Relaxed structures: Fd-3m Ti2C(100) on Fm-3m MgO(100)

1 cell of Ti2C(100) on 4 of MgO(100), with [01-1] along [011]; the film is strained by −2.8% and −2.8% in the plane and +2.8% along its normal. The learned potential PET-MAD placed the film on the substrate, for up to three pairs of terminations. DFT then relaxed up to 6 Å on each side of the interface, with the rest of the substrate held and the rest of the film rigid, and the same atoms of each slab alone.

The interface (12 C, 36 Mg, 36 O and 24 Ti atoms), relaxed in r2SCAN+rVV10:
108
Lattice="5.9181 0 0 0 5.9181 0 0 0 43.2" pbc="T T F"
Mg 2.956 0 6.625
Mg 5.915 0 6.625
O 1.477 1.479 6.609
O 4.436 1.479 6.609
Mg 2.956 2.959 6.625
Mg 5.915 2.959 6.625
O 1.477 4.438 6.609
O 4.436 4.438 6.609
O 2.956 -0.001 8.732
O 5.915 -0.001 8.732
Mg 1.477 1.479 8.713
Mg 4.436 1.479 8.713
O 2.956 2.958 8.732
O 5.915 2.958 8.732
Mg 1.477 4.438 8.713
Mg 4.436 4.438 8.713
Mg 2.957 0 10.808
Mg 5.916 0 10.808
O 1.478 1.479 10.825
O 4.437 1.479 10.825
Mg 2.957 2.959 10.808
Mg 5.916 2.959 10.808
O 1.478 4.438 10.825
O 4.437 4.438 10.825
O 0 0 12.908
O 2.959 0 12.908
Mg 1.48 1.48 12.908
Mg 4.439 1.48 12.908
O 0 2.959 12.908
O 2.959 2.959 12.908
Mg 1.48 4.439 12.908
Mg 4.439 4.439 12.908
Mg 0 0 15.001
Mg 2.959 0 15.001
O 1.48 1.48 15.001
O 4.439 1.48 15.001
Mg 0 2.959 15.001
Mg 2.959 2.959 15.001
O 1.48 4.439 15.001
O 4.439 4.439 15.001
O 0 0 17.093
O 2.959 0 17.093
Mg 1.48 1.48 17.093
Mg 4.439 1.48 17.093
O 0 2.959 17.093
O 2.959 2.959 17.093
Mg 1.48 4.439 17.093
Mg 4.439 4.439 17.093
Mg -0.001 0 19.184
Mg 2.962 0 19.184
O 1.481 1.478 19.189
O 4.44 1.478 19.188
Mg 0 2.959 19.183
Mg 2.962 2.959 19.183
O 1.481 4.44 19.189
O 4.44 4.439 19.188
Mg 1.482 1.479 21.273
Mg 4.441 1.481 21.279
O 2.965 2.958 21.277
O 5.916 2.958 21.277
Mg 1.482 4.438 21.273
Mg 4.441 4.436 21.279
O 2.967 5.917 21.288
O 5.914 5.917 21.288
O 1.483 1.494 23.349
O 1.483 4.422 23.349
O 4.442 1.506 23.396
Mg 0.032 2.958 23.371
Mg 2.934 2.958 23.371
O 4.442 4.409 23.397
Mg 0.03 5.917 23.389
Mg 2.936 5.917 23.389
Ti 4.443 1.43 25.538
Ti 4.443 4.486 25.537
C 2.982 5.917 25.584
C 5.905 5.917 25.584
Ti 1.484 1.424 25.675
Ti 1.484 4.491 25.674
Ti 0.033 5.916 27.732
Ti 2.936 5.916 27.732
C 1.485 1.478 27.783
C 1.485 4.436 27.783
Ti 0.026 2.957 27.851
Ti 2.944 2.957 27.851
Ti 1.486 1.508 29.89
Ti 1.485 4.405 29.89
C 0.006 2.957 29.983
C 2.965 2.957 29.983
Ti 4.445 1.505 30.08
Ti 4.445 4.408 30.081
Ti 2.988 2.957 32.109
Ti 5.901 2.956 32.109
C 4.444 1.479 32.206
C 4.445 4.432 32.208
Ti 2.991 5.915 32.284
Ti 5.898 5.916 32.285
Ti 4.445 1.454 34.334
Ti 4.443 4.461 34.335
Ti 1.485 1.469 34.445
Ti 1.484 4.449 34.444
C 0.011 5.915 34.393
C 2.958 5.915 34.393
Ti 0.058 2.958 36.508
Ti 2.908 2.956 36.511
Ti 0.054 5.916 36.477
Ti 2.912 5.916 36.476
C 1.483 1.481 36.669
C 1.486 4.432 36.667

The strained slab of Fd-3m Ti2C(100) alone (12 C and 24 Ti atoms), relaxed in r2SCAN+rVV10:
36
Lattice="5.9181 0 0 0 5.9181 0 0 0 25.6" pbc="T T F"
C 0.003 5.913 7.183
C 2.975 5.913 7.183
Ti 1.489 1.42 7.392
Ti 4.448 1.402 7.367
Ti 1.489 4.488 7.392
Ti 4.448 4.506 7.367
Ti 0.016 5.913 9.386
Ti 2.962 5.913 9.386
C 1.489 1.462 9.481
Ti 0.049 2.954 9.538
Ti 2.928 2.954 9.538
C 1.489 4.446 9.481
Ti 1.489 1.502 11.585
Ti 1.489 4.406 11.585
C 0.01 2.954 11.675
C 2.968 2.954 11.674
Ti 4.448 1.505 11.782
Ti 4.448 4.403 11.782
Ti 2.992 2.954 13.808
Ti 5.904 2.954 13.808
C 4.448 1.476 13.905
C 4.449 4.429 13.907
Ti 2.995 5.913 13.983
Ti 5.902 5.913 13.984
Ti 4.448 1.451 16.033
Ti 4.447 4.458 16.034
Ti 1.488 1.467 16.144
Ti 1.488 4.446 16.142
C 0.014 5.913 16.092
C 2.962 5.913 16.092
Ti 0.062 2.956 18.207
Ti 2.911 2.954 18.21
Ti 0.058 5.913 18.176
Ti 2.915 5.914 18.175
C 1.487 1.478 18.368
C 1.489 4.43 18.366
